Relaxed surfaces of MgGa2O4 (P21/c)

Miller indices refer to the conventional cell with roughly a = 7.8 Å, b = 8.7 Å, c = 10.5 Å, beta = 101.5°. A slab's termination, or an adsorbate's site, needn't be the most stable one. Unless it was free, the lattice is the bulk crystal's, which may come from another functional.

A (100) slab (32 Ga, 16 Mg and 64 O atoms), relaxed in r2SCAN:
112
Lattice="8.6904 0 0 0 10.5451 0 0 0 29.6229" pbc="T T F"
Mg 2.167 0.166 7.726
Mg 2.178 5.439 7.726
O 2.158 3.536 7.758
O 2.187 8.809 7.758
O 3.696 1.141 8.34
O 0.65 6.413 8.34
O 0.578 1.001 8.36
O 3.767 6.273 8.36
Ga 3.499 2.889 8.913
Ga 0.846 8.162 8.913
Ga 0.863 2.713 9.045
O 8.016 3.678 8.984
Ga 3.482 7.986 9.045
O 5.02 8.951 8.984
Ga 4.773 0.153 9.476
O 6.345 1.043 9.473
O 4.994 3.774 9.452
Ga 8.262 5.426 9.476
O 6.69 6.316 9.473
O 8.042 9.046 9.452
Ga 8.024 0.324 9.591
Ga 5.011 5.597 9.591
Mg 6.66 2.845 10.178
Mg 6.376 8.117 10.178
O 2.233 2.966 10.271
O 2.112 8.239 10.271
O 8.534 1.535 10.908
O 4.501 6.808 10.908
O 3.893 0.02 11.08
O 0.452 5.293 11.08
Mg 2.097 4.253 11.729
Mg 2.248 9.526 11.729
O 6.617 3.904 11.85
O 6.418 9.177 11.85
Ga 8.162 4.621 12.51
Ga 4.873 9.894 12.51
Ga 0.404 1.581 12.676
O 3.663 3.426 12.707
Ga 3.941 6.854 12.676
O 0.683 8.698 12.707
O 1.976 0.584 13.006
O 2.369 5.857 13.006
O 0.768 3.371 13.082
Ga 5.307 4.138 13.13
O 3.577 8.643 13.082
Ga 7.729 9.41 13.13
Ga 3.39 1.734 13.44
Ga 0.955 7.006 13.44
O 7.808 0.657 13.602
O 5.228 5.929 13.602
O 4.924 0.744 13.681
O 8.111 6.017 13.681
O 5.972 3.245 14.57
O 7.063 8.518 14.57
Mg 2.24 4.238 14.732
Mg 2.106 9.51 14.732
Mg 6.451 1.347 14.891
Mg 6.585 6.62 14.891
O 2.718 2.339 15.053
O 1.627 7.612 15.053
O 3.766 4.84 15.942
O 0.579 10.113 15.942
O 0.883 4.928 16.021
O 3.462 10.2 16.021
Ga 5.3 3.851 16.183
Ga 7.736 9.124 16.183
Ga 3.384 1.447 16.493
O 7.922 2.214 16.541
Ga 0.962 6.72 16.493
O 5.113 7.487 16.541
O 6.714 5.001 16.617
O 6.321 10.273 16.617
O 5.028 2.159 16.916
Ga 8.286 4.003 16.947
O 8.008 7.431 16.916
Ga 4.75 9.276 16.947
Ga 0.528 0.963 17.113
Ga 3.817 6.236 17.113
O 2.073 1.68 17.773
O 2.272 6.953 17.773
Mg 6.593 1.331 17.894
Mg 6.443 6.604 17.894
O 8.238 0.292 18.543
O 4.798 5.565 18.543
O 0.156 4.049 18.715
O 4.189 9.322 18.715
O 6.457 2.618 19.352
Mg 2.03 2.74 19.445
O 6.579 7.891 19.352
Mg 2.315 8.012 19.445
Ga 0.666 5.26 20.032
Ga 3.679 10.533 20.032
Ga 0.428 0.159 20.147
Ga 3.917 5.431 20.147
O 3.696 1.811 20.171
O 2.345 4.542 20.15
O 0.649 7.083 20.171
O 2 9.814 20.15
O 0.674 1.906 20.639
Ga 7.827 2.871 20.577
O 3.671 7.179 20.639
Ga 5.208 8.144 20.577
Ga 5.191 2.695 20.71
Ga 7.844 7.968 20.71
O 4.995 4.444 21.283
O 8.112 4.584 21.263
O 8.041 9.716 21.283
O 4.923 9.857 21.263
Mg 6.512 0.146 21.897
O 6.532 2.048 21.865
Mg 6.523 5.418 21.897
O 6.504 7.321 21.865

A (100) slab (32 Ga, 16 Mg and 64 O atoms), relaxed in r2SCAN with the first 52 atoms held:
112
Lattice="8.6904 0 0 0 10.5451 0 0 0 29.3589" pbc="T T F"
O 6.006 3.465 11.444
O 7.03 8.737 11.444
Mg 2.159 4.005 11.64
Mg 2.186 9.277 11.64
Mg 6.531 1.58 11.661
Mg 6.504 6.852 11.661
O 2.685 2.12 11.856
O 1.66 7.393 11.856
O 0.774 4.756 12.827
O 3.571 10.028 12.827
O 3.68 4.666 12.881
O 0.665 9.939 12.881
Ga 5.279 3.788 13.115
Ga 7.756 9.061 13.115
Ga 3.481 1.27 13.267
O 7.929 1.994 13.294
Ga 0.864 6.542 13.267
O 5.106 7.267 13.294
O 5.143 1.988 13.626
O 7.892 7.261 13.626
Ga 8.28 3.767 13.808
Ga 4.755 9.04 13.808
O 6.688 4.693 13.873
O 6.347 9.966 13.873
Ga 0.63 0.877 13.97
Ga 3.715 6.149 13.97
O 2.212 1.583 14.558
O 2.133 6.855 14.558
Mg 6.628 1.161 14.801
Mg 6.407 6.434 14.801
O 8.38 0.352 15.464
O 0.31 3.579 15.478
O 4.655 5.625 15.464
O 4.035 8.852 15.478
Mg 2.062 2.77 16.141
Mg 2.283 8.043 16.141
O 6.478 2.348 16.384
O 6.558 7.621 16.384
Ga 8.06 3.055 16.972
Ga 4.975 8.327 16.972
Ga 0.41 0.164 17.134
O 2.343 4.51 17.069
Ga 3.935 5.437 17.134
O 2.002 9.783 17.069
O 3.547 1.943 17.315
O 0.798 7.216 17.315
O 0.761 1.937 17.647
O 3.584 7.209 17.647
Ga 5.21 2.661 17.675
Ga 7.826 7.934 17.675
Ga 3.411 0.143 17.826
Ga 0.934 5.416 17.826
Mg 7.855 3.195 7.324
Mg 5.181 8.468 7.324
O 8.683 1.583 7.71
O 0.371 4.662 7.713
O 4.352 6.855 7.71
O 3.974 9.934 7.713
Mg 2.085 4.362 8.584
Mg 2.26 9.634 8.584
O 6.659 3.9 8.733
O 6.377 9.172 8.733
Ga 0.451 1.654 9.445
Ga 8.214 4.673 9.389
Ga 3.894 6.927 9.445
Ga 4.821 9.946 9.389
O 3.66 3.498 9.474
O 0.685 8.771 9.474
O 2.091 0.743 9.575
O 2.255 6.016 9.575
Ga 5.316 4.259 9.935
Ga 7.719 9.531 9.935
O 0.835 3.439 10.073
O 3.51 8.712 10.073
Ga 3.434 1.804 10.218
Ga 0.911 7.076 10.218
O 5.004 0.881 10.421
O 8.032 6.154 10.421
O 7.906 0.743 10.466
O 5.129 6.015 10.466
O 5.159 4.454 18.085
O 8.046 4.533 18.09
O 7.877 9.726 18.085
O 4.99 9.805 18.09
O 6.205 1.867 19.042
O 6.831 7.14 19.042
Mg 2.091 2.403 19.209
Mg 2.254 7.675 19.209
O 2.48 0.45 19.506
O 1.865 5.722 19.506
Mg 6.553 5.105 19.556
Mg 6.483 10.378 19.556
O 3.603 3.224 20.187
O 0.743 8.497 20.187
O 0.696 3.25 20.333
O 3.649 8.523 20.333
Ga 7.804 2.404 20.358
Ga 5.232 7.677 20.358
O 8.083 0.636 20.523
O 4.952 5.909 20.523
Ga 5.119 2.339 20.625
Ga 7.917 7.611 20.625
Ga 3.426 4.991 20.733
Ga 0.919 10.264 20.733
O 5.064 0.581 21.048
O 6.5 3.472 21.037
O 7.971 5.853 21.048
O 6.535 8.745 21.037
Ga 0.836 4.968 21.059
Ga 3.509 10.241 21.059
O 2.282 5.132 22.101
O 2.064 10.405 22.101
